Relaxed structures: Ag3Sn with Zn on 4 of 18 Ag sites and Sb on 3 of 6 Sn sites

The cell and atoms relaxed within their starting symmetry. The learned potential PET-MAD chose the sites of any additives.

The crystal (Ag14Sb3Sn3Zn4), relaxed in r2SCAN:
24
Lattice="7.1925 -0.1882 0.2191 3.1086 6.9157 0.0033 0.81 1.4673 9.1045" pbc="T T T"
Ag 4.521 4.895 0.342
Ag 2.351 3.048 0.692
Sn 6.59 2.735 1.236
Ag 4.249 0.937 1.399
Ag 1.382 0.599 1.822
Sb 9.345 5.506 2.205
Zn 6.243 5.428 2.521
Ag 4.286 3.461 2.884
Zn 8.59 2.912 3.559
Ag 6.31 1.177 3.776
Sn 3.348 0.944 4.174
Ag 4.161 6.06 4.304
Ag 8.409 5.54 4.923
Sn 6.147 3.739 5.217
Ag 3.122 3.63 5.483
Ag 0.959 1.764 5.729
Zn 5.447 1.102 6.458
Ag 6.289 6.284 6.724
Sb 3.268 6.138 7.117
Ag 8.127 4.18 7.512
Sb 3.197 2.076 8.053
Zn 5.445 3.868 8.08
Ag 7.206 1.727 8.685
Ag 8.121 6.756 9.025
